Relaxed structures from a DFT study of one H2 molecule in hydrogenated amorphous silicon, with 10% H (modelled as H12Si108)

They can include metastable forms, forms that only their symmetry keeps from distorting, and reference structures, such as a clean host or a free molecule. Many lattices were held, and may come from another functional. Learned potentials proposed many of the starting structures, and made any amorphous part.

A cell of the film with one added H2 (14 H and 108 Si atoms), relaxed in r2SCAN+rVV10:
122
Lattice="13.5731 0.2809 -0.1255 0.2768 13.2642 -0.0296 -0.1275 -0.0315 12.9481" pbc="T T T"
Si 12.752 11.526 0.018
Si 0.355 1.568 0.088
Si 2.942 10.123 0.087
H 12.331 10.106 0.138
H 11.317 1.031 0.169
Si 1.532 3.513 0.35
Si 7.282 3.38 0.478
Si 10.783 2.342 0.635
H 12.473 7.915 0.576
H 11.894 3.325 0.74
Si 8.747 8.701 1.036
Si 6.84 7.28 1.14
Si 0.284 7.328 1.163
Si 9.038 12.714 1.196
Si 3.377 2.334 1.275
Si 7.626 10.778 1.343
Si 7.16 1.166 1.41
H 11.896 5.925 1.833
Si 0.859 5.163 1.873
Si 3.117 5.789 1.886
Si 7.437 5.124 1.981
Si 2.93 11.342 2.128
Si 12.783 12.33 2.217
Si 0.18 0.793 2.382
H 11.404 9.565 2.424
Si 2.591 0.471 2.499
Si 10.329 8.585 2.777
Si 10.407 1.944 2.862
Si 3.93 3.92 2.947
Si 10.537 12.865 2.942
Si 11.164 6.403 3.037
Si 1.096 8.52 3.005
Si 5.693 8.083 3.083
Si 3.349 7.643 3.235
Si 0.921 10.806 3.302
Si 6.531 10.256 3.398
Si 9.291 5.184 3.472
Si 6.537 0.768 3.628
Si 5.971 4.588 3.729
Si 12.562 2.445 3.768
Si 4.433 11.068 3.886
Si 0.259 4.174 4.018
Si 4.317 0.113 4.169
Si 9.108 3.033 4.439
Si 8.782 12.8 4.589
Si 6.82 2.766 4.807
Si 6.351 6.628 4.821
Si 2.51 4.082 4.86
Si 12.568 6.155 4.912
Si 0.584 7.518 5.016
Si 9.559 8.923 4.982
Si 8.641 6.689 5.124
Si 2.676 6.525 5.226
Si 7.937 10.647 5.259
Si 1.178 11.099 5.648
Si 9.615 1.222 5.885
Si 11.959 1.475 5.883
Si 3.438 10.365 5.904
Si 4.412 0.678 6.425
Si 13.693 9.464 6.451
Si 11.353 9.021 6.559
Si 3.025 2.617 6.67
Si 3.551 8.11 6.698
Si 0.356 13.052 6.772
Si 5.585 7.167 6.915
Si 6.176 2.171 7.044
Si 11.623 6.713 7.023
Si 9.409 5.96 7.181
Si 6.826 10.781 7.407
Si 4.577 11.743 7.442
Si 1.359 1.547 7.81
Si 8.384 1.834 7.776
Si 11.558 2.648 7.918
Si 4.51 3.427 8.27
Si 9.547 3.832 8.269
Si 6.572 8.655 8.383
Si 10.222 9.561 8.536
Si 4.8 5.735 8.615
Si 8.702 7.716 8.574
Si 0.888 8.46 8.773
Si 3.17 7.596 8.945
Si 8.615 11.311 8.861
Si 13.429 12.74 8.855
Si 13.534 3.16 9.008
Si 12.784 7.152 9.092
H 6.111 13.177 9.296
Si 8.936 0.297 9.437
Si 3.294 11.56 9.444
Si 11.279 0.857 9.536
H 5.333 0.423 9.558
Si 1.671 0.222 9.672
Si 1.093 10.605 9.733
Si 0.265 4.974 10.115
Si 4.959 8.575 10.241
Si 11.333 8.633 10.394
Si 9.762 4.568 10.513
Si 6.365 5.601 10.453
Si 8.514 6.528 10.549
Si 3.954 2.965 10.582
Si 7.62 1.453 11.049
Si 12.511 2.249 10.984
Si 8.313 10.47 11.04
H 12.342 9.507 11.052
Si 6.172 3.422 11.239
Si 11.983 4.53 11.238
H 1.189 8.21 11.263
Si 4.39 10.549 11.315
Si 2.275 4.524 11.379
H 9.465 11.226 11.632
Si 9.299 8.384 11.713
Si 1.804 0.218 11.966
Si 5.449 7.035 12.026
Si 1.141 11.299 12.002
Si 9.017 2.983 12.12
H 11.633 12.178 12.084
Si 3.92 1.221 12.191
Si 6.441 11.226 12.242
Si 6.064 0.284 12.428
H 11.947 5.107 12.616
Si 3.326 6.255 12.577
Si 1.808 7.996 12.617
H 9.531 12.746 12.794

A cell of the film with one added H2 (14 H and 108 Si atoms), relaxed in r2SCAN+rVV10:
122
Lattice="13.5731 0.2809 -0.1255 0.2768 13.2642 -0.0296 -0.1275 -0.0315 12.9481" pbc="T T T"
Si 12.756 11.522 0.022
Si 0.351 1.567 0.089
Si 2.942 10.119 0.094
H 12.341 10.101 0.148
H 11.324 1.043 0.161
H 10.325 5.821 0.295
Si 1.529 3.511 0.352
Si 7.273 3.379 0.474
H 9.617 5.81 0.54
Si 10.769 2.347 0.621
H 12.468 7.9 0.577
H 11.859 3.356 0.713
Si 8.746 8.704 1.034
Si 6.842 7.274 1.143
Si 0.283 7.32 1.163
Si 9.035 12.713 1.188
Si 3.376 2.33 1.272
Si 7.626 10.776 1.345
Si 7.149 1.159 1.388
Si 0.864 5.161 1.879
Si 3.122 5.787 1.883
H 11.952 5.921 1.907
Si 7.429 5.115 1.993
Si 2.93 11.341 2.137
Si 12.784 12.329 2.221
Si 0.179 0.792 2.382
H 11.408 9.559 2.427
Si 2.59 0.47 2.502
Si 10.331 8.58 2.778
Si 10.409 1.949 2.852
Si 3.93 3.917 2.948
Si 10.535 12.869 2.933
Si 1.09 8.515 3.005
Si 11.172 6.402 3.076
Si 5.694 8.083 3.084
Si 3.348 7.643 3.234
Si 0.921 10.801 3.307
Si 6.529 10.256 3.4
Si 9.294 5.181 3.481
Si 6.537 0.769 3.617
Si 5.966 4.585 3.739
Si 12.563 2.448 3.763
Si 4.434 11.069 3.896
Si 0.263 4.174 4.028
Si 4.32 0.115 4.174
Si 9.108 3.03 4.436
Si 8.781 12.8 4.579
Si 6.823 2.761 4.808
Si 6.351 6.629 4.824
Si 2.515 4.082 4.863
Si 12.576 6.149 4.943
Si 0.588 7.515 5.021
Si 9.562 8.923 4.984
Si 8.643 6.689 5.129
Si 2.683 6.528 5.228
Si 7.939 10.648 5.258
Si 1.185 11.097 5.652
Si 9.618 1.218 5.877
Si 11.961 1.47 5.875
Si 3.45 10.38 5.924
Si 4.425 0.682 6.433
Si 11.358 9.02 6.562
Si 0.126 9.182 6.58
Si 3.032 2.614 6.67
Si 3.555 8.115 6.702
Si 0.358 13.047 6.765
Si 5.587 7.169 6.919
Si 11.626 6.716 7.042
Si 6.184 2.172 7.051
Si 9.412 5.959 7.184
Si 6.836 10.783 7.41
Si 4.601 11.76 7.466
Si 1.366 1.535 7.799
Si 8.393 1.835 7.769
Si 11.561 2.642 7.911
Si 4.515 3.425 8.271
Si 9.555 3.833 8.267
Si 6.576 8.658 8.384
Si 10.231 9.56 8.539
Si 4.8 5.734 8.614
Si 8.706 7.718 8.572
Si 0.894 8.464 8.778
Si 13.431 12.737 8.849
Si 3.172 7.592 8.947
Si 8.624 11.311 8.857
Si -0.03 2.868 9.119
Si 12.788 7.157 9.104
Si 8.936 0.295 9.425
Si 11.28 0.853 9.531
Si 3.313 11.575 9.461
Si 1.667 0.225 9.673
Si 1.107 10.612 9.733
Si 0.28 4.967 10.087
Si 4.961 8.572 10.242
Si 6.367 5.602 10.449
Si 11.334 8.634 10.404
Si 9.764 4.562 10.513
Si 8.518 6.527 10.545
Si 3.946 2.958 10.577
Si 7.586 1.443 11.013
Si 12.522 2.239 10.97
Si 8.315 10.473 11.034
H 12.339 9.512 11.063
Si 6.163 3.424 11.236
Si 12 4.517 11.207
H 1.19 8.212 11.264
Si 4.39 10.54 11.323
Si 2.272 4.518 11.378
H 9.464 11.229 11.631
Si 9.29 8.392 11.707
Si 1.799 0.217 11.968
Si 5.451 7.03 12.026
Si 1.145 11.296 12.005
Si 8.995 2.963 12.1
H 11.632 12.169 12.089
Si 3.913 1.217 12.183
Si 6.441 11.215 12.242
Si 6.051 0.27 12.399
H 12.038 5.088 12.586
Si 3.326 6.25 12.573
Si 1.808 7.992 12.618
H 9.526 12.746 12.785

A cell of the film with one added H2 (14 H and 108 Si atoms), relaxed in r2SCAN+rVV10:
122
Lattice="13.5731 0.2809 -0.1255 0.2768 13.2642 -0.0296 -0.1275 -0.0315 12.9481" pbc="T T T"
Si 12.917 11.509 -0.019
H 11.313 1 0.125
Si 0.36 1.575 0.056
H 12.815 10.036 0.123
Si 2.976 10.117 0.073
H 10.44 10.714 0.21
Si 1.528 3.521 0.324
Si 7.28 3.381 0.444
Si 10.782 2.315 0.588
H 12.456 7.9 0.564
H 11.892 3.3 0.683
H 10.776 10.366 0.778
Si 8.71 8.676 1.026
Si 0.274 7.33 1.146
Si 6.813 7.263 1.124
Si 3.381 2.346 1.244
Si 9.018 12.723 1.17
Si 7.611 10.773 1.324
Si 7.142 1.17 1.365
H 11.894 5.908 1.82
Si 0.856 5.167 1.851
Si 3.112 5.801 1.856
Si 7.434 5.116 1.959
Si 2.936 11.347 2.11
Si 12.798 12.334 2.176
Si 0.189 0.799 2.349
H 11.409 9.51 2.445
Si 2.6 0.477 2.467
Si 10.415 1.945 2.823
Si 10.307 8.547 2.772
Si 3.927 3.932 2.918
Si 10.541 12.868 2.896
Si 11.16 6.379 3.025
Si 1.085 8.528 2.985
Si 5.68 8.08 3.065
Si 3.337 7.649 3.214
Si 0.925 10.814 3.285
Si 6.517 10.253 3.375
Si 9.283 5.174 3.455
Si 6.537 0.767 3.591
Si 12.567 2.449 3.735
Si 5.969 4.583 3.705
Si 4.428 11.073 3.876
Si 0.263 4.177 3.998
Si 4.32 0.119 4.145
Si 9.104 3.022 4.402
Si 8.79 12.795 4.549
Si 6.818 2.759 4.779
Si 2.514 4.091 4.834
Si 6.343 6.623 4.799
Si 12.569 6.154 4.899
Si 0.577 7.525 4.998
Si 9.551 8.913 4.973
Si 8.634 6.68 5.107
Si 2.671 6.536 5.207
Si 7.936 10.646 5.225
Si 1.182 11.107 5.632
Si 9.619 1.218 5.848
Si 11.96 1.477 5.85
Si 3.444 10.386 5.904
Si 4.424 0.691 6.404
Si 13.692 9.472 6.434
Si 11.352 9.023 6.544
Si 3.033 2.625 6.641
Si 3.55 8.121 6.679
Si 0.359 13.061 6.745
Si 5.582 7.172 6.891
Si 6.185 2.176 7.023
Si 11.627 6.718 7.012
Si 9.413 5.959 7.162
Si 6.836 10.785 7.374
Si 4.61 11.769 7.433
Si 8.393 1.834 7.74
Si 1.362 1.559 7.773
Si 11.56 2.647 7.888
Si 4.52 3.436 8.239
Si 9.552 3.833 8.245
Si 6.577 8.66 8.352
Si 10.225 9.561 8.523
Si 4.797 5.742 8.588
Si 8.705 7.716 8.551
Si 0.891 8.477 8.76
Si 8.616 11.31 8.826
Si 13.446 12.755 8.833
Si 3.168 7.599 8.924
Si 13.536 3.17 8.973
Si 12.781 7.17 9.087
Si 8.938 0.295 9.397
Si 3.331 11.593 9.428
Si 11.283 0.859 9.509
Si 1.687 0.248 9.639
Si 1.131 10.632 9.701
Si 0.259 4.982 10.09
Si 4.964 8.575 10.21
Si 6.36 5.612 10.424
Si 11.318 8.637 10.395
Si 3.959 2.987 10.546
Si 9.759 4.565 10.491
Si 8.508 6.527 10.523
Si 12.518 2.255 10.949
Si 7.598 1.453 10.985
Si 8.298 10.461 10.997
H 12.31 9.515 11.075
Si 6.177 3.436 11.204
Si 11.98 4.531 11.214
H 1.157 8.243 11.248
Si 4.404 10.544 11.289
Si 2.269 4.532 11.351
H 9.447 11.258 11.54
Si 9.274 8.375 11.7
Si 1.846 0.275 11.928
Si 5.437 7.034 12.001
Si 1.256 11.363 11.956
H 11.71 11.969 12.021
Si 9.008 2.966 12.082
Si 3.946 1.26 12.153
Si 6.443 11.221 12.215
Si 6.063 0.279 12.369
Si 3.306 6.272 12.543
H 11.948 5.101 12.595
Si 1.788 8.014 12.594
H 9.507 12.745 12.762

A cell of the film with one added H2 (14 H and 108 Si atoms), relaxed in r2SCAN+rVV10:
122
Lattice="13.5731 0.2809 -0.1255 0.2768 13.2642 -0.0296 -0.1275 -0.0315 12.9481" pbc="T T T"
H 11.994 10.378 -0.042
Si 0.338 1.544 0.118
Si 2.918 10.101 0.119
Si 12.732 11.665 0.077
H 11.348 1.121 0.216
Si 1.518 3.49 0.37
Si 7.255 3.354 0.487
H 12.468 7.951 0.61
Si 10.758 2.406 0.67
H 11.829 3.434 0.779
Si 8.734 8.668 1.056
Si 0.275 7.327 1.189
Si 6.827 7.252 1.163
Si 9.04 12.688 1.206
Si 3.367 2.312 1.294
Si 7.151 1.134 1.407
Si 7.625 10.751 1.362
H 11.877 5.913 1.832
Si 0.848 5.152 1.885
Si 3.108 5.77 1.905
Si 7.426 5.094 1.996
Si 2.927 11.326 2.163
Si 12.797 12.298 2.314
Si 0.175 0.772 2.418
H 11.389 9.552 2.433
Si 2.586 0.455 2.531
Si 10.319 8.567 2.794
Si 10.395 1.939 2.881
Si 3.923 3.901 2.965
Si 11.155 6.385 3.044
Si 1.099 8.5 3.036
Si 10.532 12.856 2.958
Si 5.687 8.063 3.106
Si 3.346 7.621 3.259
Si 6.531 10.235 3.422
Si 0.94 10.779 3.365
Si 9.283 5.166 3.483
Si 6.536 0.752 3.638
Si 5.964 4.566 3.748
Si 12.554 2.436 3.782
Si 4.435 11.049 3.919
Si 0.256 4.159 4.029
Si 4.32 0.094 4.197
Si 9.102 3.022 4.466
Si 8.779 12.784 4.602
Si 6.815 2.746 4.828
Si 6.341 6.606 4.843
Si 2.505 4.063 4.878
Si 12.561 6.134 4.916
Si 0.577 7.496 5.044
Si 9.556 8.904 5.002
Si 8.632 6.671 5.136
Si 2.67 6.506 5.25
Si 7.937 10.631 5.284
Si 1.194 11.073 5.702
Si 9.616 1.203 5.898
Si 11.96 1.461 5.893
Si 3.457 10.357 5.954
Si 4.417 0.661 6.457
Si 13.689 9.438 6.485
Si 11.348 8.984 6.582
Si 3.025 2.598 6.686
Si 3.545 8.09 6.724
Si 0.364 13.044 6.78
Si 5.574 7.138 6.94
Si 11.615 6.672 7.024
Si 6.178 2.151 7.069
Si 9.396 5.928 7.188
Si 6.842 10.758 7.443
Si 4.605 11.738 7.498
Si 1.364 1.525 7.827
Si 8.384 1.803 7.789
Si 11.559 2.65 7.918
Si 4.507 3.401 8.289
Si 9.54 3.808 8.276
Si 6.562 8.628 8.405
Si 4.779 5.709 8.638
Si 8.683 7.668 8.594
Si 10.221 9.485 8.569
Si 0.868 8.44 8.807
Si 8.633 11.265 8.896
Si 13.444 12.761 8.865
Si 13.534 3.126 9.027
Si 3.154 7.573 8.967
Si 12.782 7.091 9.087
Si 8.942 0.266 9.442
Si 11.279 0.878 9.534
Si 3.298 11.553 9.486
Si 1.681 0.219 9.701
Si 1.079 10.601 9.755
Si 0.28 4.937 10.113
Si 4.944 8.547 10.263
H 11.63 11.389 10.273
Si 11.322 8.51 10.418
Si 9.753 4.534 10.522
Si 6.339 5.564 10.473
Si 3.934 2.92 10.593
Si 8.486 6.477 10.566
H 11.083 11.42 10.779
Si 7.593 1.413 11.036
Si 12.501 2.243 11.014
H 12.357 9.301 11.134
Si 8.278 10.405 11.063
Si 11.98 4.53 11.239
Si 6.15 3.385 11.25
H 1.183 8.188 11.284
Si 4.366 10.513 11.348
Si 2.271 4.491 11.398
Si 9.277 8.32 11.733
H 9.383 11.161 11.73
Si 1.787 0.192 11.998
Si 5.438 7.007 12.047
Si 1.114 11.274 12.035
Si 8.985 2.954 12.123
Si 3.906 1.188 12.209
Si 6.417 11.181 12.266
H 11.822 12.681 12.322
Si 6.05 0.241 12.418
H 11.952 5.15 12.598
Si 3.315 6.228 12.596
Si 1.8 7.972 12.638
H 9.537 12.727 12.804

A cell of the film with one added H2 (14 H and 108 Si atoms), relaxed in r2SCAN+rVV10:
122
Lattice="13.0923 -0.1068 0.4186 -0.1023 13.1515 -0.1951 0.4196 -0.1973 13.6696" pbc="T T T"
H 2.509 1.569 0.062
Si 6.396 7.1 0.105
H 3.509 3.289 0.329
Si 9.206 2.643 0.436
Si 2.088 5.986 0.368
H 6.931 0.478 0.452
Si 12.299 4.697 0.604
Si 4.526 8.493 0.646
Si 8.841 10.15 0.575
Si 4.958 10.795 0.661
Si 9.523 12.301 1.138
Si 11.38 2.687 1.39
Si 3.594 4.354 1.372
Si 5.895 5.053 1.353
Si 0.173 6.325 1.714
Si 3.113 11.761 1.722
Si 11.785 12.341 1.742
Si 7.872 3.863 1.905
Si 6.849 10.59 1.851
Si 9.31 5.777 2.048
Si 7.823 7.529 1.992
Si 12.933 10.196 1.957
Si 9.682 8.934 2.354
Si 11.9 8.19 2.618
Si 4.323 7.933 2.926
Si 8.083 12.166 2.928
Si 1.471 10.792 3.135
Si 3.322 0.643 3.162
Si 6.117 6.503 3.181
Si 2.829 3.035 3.309
Si 11.693 2.561 3.726
Si 5.851 9.505 3.728
Si 0.782 5.996 3.986
Si 1.221 12.975 3.982
Si 12.142 0.234 4.064
Si 7.799 2.943 4.093
Si 9.279 10.53 4.089
Si 0.611 3.628 4.229
Si 10.029 5.995 4.363
Si 7.368 0.668 4.514
Si 2.752 7.351 4.568
Si 5.05 0.146 4.827
Si 11.985 7.285 4.803
Si 9.924 3.712 4.88
Si 1.602 9.346 4.999
Si 7.722 9.176 5.182
Si 4.923 11.027 5.28
Si 10.644 12.051 5.268
Si 3.835 3.327 5.421
Si 6.366 6.115 5.469
Si 6.2 3.825 5.555
Si 8.512 7.099 5.888
Si 1.988 12.808 6.165
Si 8.792 0.054 6.303
Si 4.312 6.857 6.42
Si 2.883 10.674 6.386
Si 3.893 1.22 6.537
Si 12.666 8.756 6.528
Si 6.428 10.172 6.843
Si 12.926 3.352 6.949
Si 10.56 3.534 7.11
Si 3.139 4.889 7.062
Si 11.635 10.875 7.053
Si 8.976 1.914 7.714
Si 6.957 3.23 7.695
Si 7.917 11.683 7.707
Si 0.888 5.229 7.778
Si 13.224 12.455 7.902
Si 5.449 8.346 8.003
Si 9.225 7.901 8.126
Si 9.671 10.261 8.273
Si 5.17 1.907 8.396
Si 13.019 7.261 8.401
Si 13.068 1.569 8.454
Si 2.467 10.175 8.693
H 4.541 6.211 8.824
Si 3.624 3.546 8.935
H 7.498 12.52 8.861
Si 10.294 4.704 9.154
Si 7.246 7.251 9.249
H 5.318 12.05 9.361
H 5.483 0.933 9.469
Si 1.654 2.438 9.483
Si 6.813 4.926 9.486
Si 10.922 6.91 9.48
Si 1.068 11.875 9.484
Si 1.352 8.272 9.616
Si 4.308 9.288 9.767
Si 9.206 1.58 9.995
Si 4.506 5.406 10.103
Si 11.545 1.556 10.221
Si 0.756 4.501 10.151
Si 5.632 11.049 10.416
H 3.694 0.323 10.498
H 7.103 10.81 10.456
Si 10.015 10.765 10.528
Si 8.585 3.864 10.559
Si 2.235 0.565 10.704
Si 11.633 3.754 10.835
Si 3.327 7.43 10.822
Si 12.296 11.05 11.11
Si 9.405 -0.223 11.511
Si 7.338 7.886 11.608
H 5.67 2.888 11.706
H 6.277 8.934 11.773
Si 13.064 8.959 11.847
Si 11.128 7.543 11.907
Si 11.729 0.038 12.053
H 5.759 2.261 12.106
Si 9.347 9.061 12.062
Si 9.924 4.064 12.448
Si 1.481 4.465 12.404
Si 4.839 11.796 12.443
H 2.119 3.116 12.478
H 5.25 0.083 12.902
Si 1.933 0.544 12.99
Si 3.05 7.828 13.109
Si 1.414 9.533 13.235
Si 2.619 11.558 13.196
Si 8.77 0.336 13.644
Si 10.888 5.808 13.611
Si 12.818 0.647 14.031

A cell of the film with one added H2 (14 H and 108 Si atoms), relaxed in r2SCAN+rVV10:
122
Lattice="13.0923 -0.1068 0.4186 -0.1023 13.1515 -0.1951 0.4196 -0.1973 13.6696" pbc="T T T"
H 2.506 1.573 0.057
Si 6.39 7.117 0.103
H 3.513 3.31 0.307
H 6.96 0.374 0.402
Si 9.187 2.635 0.43
Si 2.078 5.991 0.365
Si 12.287 4.694 0.598
Si 4.519 8.506 0.641
Si 8.839 10.149 0.568
Si 4.952 10.81 0.656
Si 9.535 12.293 1.131
Si 5.887 5.072 1.345
H 5.236 1.485 1.374
Si 11.365 2.683 1.381
Si 3.588 4.364 1.362
H 5.691 2.01 1.655
Si 0.161 6.324 1.707
Si 3.104 11.767 1.721
Si 11.791 12.337 1.737
Si 6.845 10.595 1.841
Si 7.865 3.876 1.897
Si 9.304 5.784 2.04
Si 7.817 7.537 1.99
Si 12.934 10.193 1.951
Si 9.676 8.938 2.352
Si 11.893 8.192 2.612
Si 4.314 7.944 2.919
Si 8.081 12.173 2.914
Si 1.466 10.791 3.134
Si 3.282 0.64 3.177
Si 6.109 6.514 3.177
Si 2.815 3.034 3.301
Si 11.684 2.56 3.716
Si 5.845 9.513 3.72
Si 0.774 5.997 3.979
Si 1.195 12.967 3.992
Si 12.127 0.233 4.06
Si 7.791 2.947 4.085
Si 9.27 10.534 4.082
Si 0.601 3.63 4.22
Si 10.023 5.998 4.355
Si 7.357 0.671 4.502
Si 2.745 7.35 4.561
Si 5.038 0.146 4.821
Si 11.978 7.287 4.798
Si 9.917 3.714 4.872
Si 1.597 9.343 4.996
Si 7.714 9.179 5.175
Si 4.917 11.03 5.277
Si 10.631 12.052 5.264
Si 3.826 3.327 5.414
Si 6.191 3.826 5.548
Si 6.358 6.117 5.463
Si 8.505 7.102 5.879
Si 1.98 12.804 6.167
Si 8.78 0.054 6.295
Si 4.305 6.858 6.415
Si 2.879 10.67 6.381
Si 3.884 1.219 6.534
Si 12.66 8.757 6.524
Si 6.422 10.172 6.839
Si 12.92 3.353 6.94
Si 11.628 10.876 7.046
Si 10.554 3.536 7.102
Si 3.132 4.89 7.055
Si 8.97 1.915 7.702
Si 6.95 3.231 7.687
Si 7.909 11.683 7.702
Si 0.882 5.229 7.77
Si 13.216 12.452 7.903
Si 5.444 8.344 7.998
Si 9.218 7.9 8.119
Si 9.664 10.259 8.263
Si 13.068 1.571 8.443
Si 5.163 1.91 8.391
Si 13.013 7.26 8.395
Si 2.465 10.172 8.688
H 4.534 6.212 8.816
Si 3.618 3.548 8.929
H 7.492 12.52 8.857
Si 10.285 4.702 9.15
Si 7.24 7.248 9.245
H 5.31 12.051 9.354
H 5.477 0.943 9.472
Si 1.648 2.439 9.477
Si 6.803 4.921 9.483
Si 10.915 6.909 9.474
Si 1.066 11.87 9.481
Si 1.348 8.27 9.61
Si 4.306 9.287 9.763
Si 9.21 1.577 9.982
Si 0.751 4.502 10.145
Si 4.5 5.407 10.095
Si 11.549 1.562 10.21
Si 5.625 11.051 10.41
H 3.685 0.319 10.489
H 7.097 10.817 10.452
Si 10.02 10.756 10.516
Si 8.577 3.857 10.554
Si 2.228 0.565 10.698
Si 11.628 3.757 10.83
Si 3.324 7.429 10.817
Si 12.297 11.043 11.103
Si 9.423 -0.231 11.487
Si 7.334 7.891 11.602
H 6.277 8.942 11.764
Si 13.062 8.953 11.843
Si 11.123 7.54 11.9
Si 11.741 0.038 12.035
Si 9.345 9.06 12.055
Si 9.916 4.057 12.444
Si 1.472 4.469 12.401
Si 4.833 11.809 12.434
H 2.108 3.119 12.475
H 5.245 0.101 12.874
Si 1.929 0.55 12.986
Si 3.046 7.83 13.103
Si 1.413 9.534 13.227
Si 2.614 11.563 13.192
Si 8.793 0.311 13.619
Si 10.878 5.805 13.602
Si 12.813 0.647 14.023

A cell of the film with one added H2 (14 H and 108 Si atoms), relaxed in r2SCAN+rVV10:
122
Lattice="13.0923 -0.1068 0.4186 -0.1023 13.1515 -0.1951 0.4196 -0.1973 13.6696" pbc="T T T"
H 2.486 1.596 0.071
Si 6.401 7.1 0.102
H 3.549 3.261 0.308
H 6.948 0.442 0.45
Si 9.208 2.622 0.425
Si 2.092 5.934 0.365
Si 12.297 4.671 0.592
Si 8.852 10.132 0.56
Si 4.969 10.818 0.643
Si 4.527 8.486 0.659
Si 9.539 12.28 1.128
Si 5.907 5.042 1.336
Si 11.375 2.666 1.386
Si 3.614 4.322 1.358
Si 0.177 6.294 1.704
Si 3.131 11.753 1.739
Si 11.798 12.318 1.736
Si 6.856 10.571 1.834
Si 7.878 3.845 1.892
Si 12.951 10.176 1.948
Si 9.318 5.755 2.036
Si 7.838 7.512 1.982
Si 9.701 8.915 2.336
Si 11.916 8.165 2.602
Si 4.337 7.912 2.927
Si 8.098 12.14 2.915
Si 1.485 10.77 3.133
Si 3.34 0.63 3.167
Si 6.13 6.484 3.167
Si 2.842 3.013 3.299
Si 11.703 2.537 3.717
Si 5.869 9.486 3.715
Si 0.791 5.971 3.977
Si 1.236 12.955 3.978
Si 12.158 0.213 4.057
Si 7.812 2.918 4.078
Si 9.305 10.508 4.071
Si 0.622 3.604 4.218
Si 10.04 5.971 4.351
Si 7.386 0.644 4.501
Si 2.761 7.324 4.559
Si 5.07 0.122 4.822
Si 11.996 7.263 4.789
Si 9.935 3.689 4.871
Si 1.615 9.32 4.995
Si 7.748 9.154 5.157
Si 4.935 11.002 5.27
Si 10.664 12.027 5.258
Si 3.848 3.3 5.411
Si 6.214 3.796 5.541
Si 6.38 6.084 5.452
Si 8.524 7.076 5.874
Si 2.003 12.781 6.16
Si 8.813 0.03 6.287
Si 4.328 6.818 6.398
Si 2.897 10.647 6.381
Si 3.91 1.192 6.53
Si 12.677 8.729 6.519
Si 6.456 10.147 6.815
Si 12.937 3.325 6.939
Si 3.147 4.861 7.047
Si 11.652 10.849 7.046
Si 10.571 3.51 7.102
Si 0.149 12.533 7.482
Si 8.988 1.888 7.701
Si 6.971 3.206 7.682
Si 7.935 11.659 7.69
Si 0.898 5.205 7.764
Si 5.483 8.31 7.952
Si 9.239 7.874 8.117
Si 9.685 10.235 8.261
Si 13.077 1.54 8.444
Si 5.186 1.885 8.384
Si 13.028 7.236 8.391
Si 2.483 10.142 8.689
H 4.562 6.17 8.795
H 7.514 12.504 8.836
Si 3.631 3.511 8.913
Si 10.302 4.678 9.148
Si 7.257 7.222 9.236
H 5.327 12.069 9.315
H 5.498 0.928 9.474
Si 1.66 2.413 9.472
Si 6.82 4.895 9.476
Si 10.933 6.884 9.474
Si 1.089 11.848 9.484
Si 1.367 8.237 9.607
Si 4.36 9.253 9.707
Si 9.215 1.551 9.983
Si 0.766 4.478 10.137
Si 4.514 5.363 10.075
Si 11.554 1.53 10.21
Si 5.621 11.08 10.386
H 3.702 0.315 10.509
Si 8.592 3.833 10.55
Si 10.031 10.74 10.515
H 7.098 10.87 10.451
Si 2.24 0.549 10.707
Si 11.644 3.727 10.825
Si 3.358 7.381 10.784
Si 12.312 11.023 11.102
Si 9.31 12.899 11.304
Si 7.345 7.873 11.594
H 6.298 8.938 11.746
Si 13.087 8.936 11.845
Si 11.142 7.522 11.901
Si 11.735 0.01 12.041
Si 9.36 9.039 12.049
H 3.75 9.881 12.033
H 4.359 9.461 12.194
Si 9.935 4.04 12.437
Si 1.477 4.433 12.394
Si 4.863 11.895 12.435
H 2.104 3.079 12.462
H 5.321 0.179 12.864
Si 1.923 0.562 12.995
Si 3.059 7.763 13.102
Si 1.442 9.523 13.235
Si 2.627 11.599 13.23
Si 8.782 0.311 13.634
Si 10.892 5.787 13.599
Si 12.807 0.629 14.024
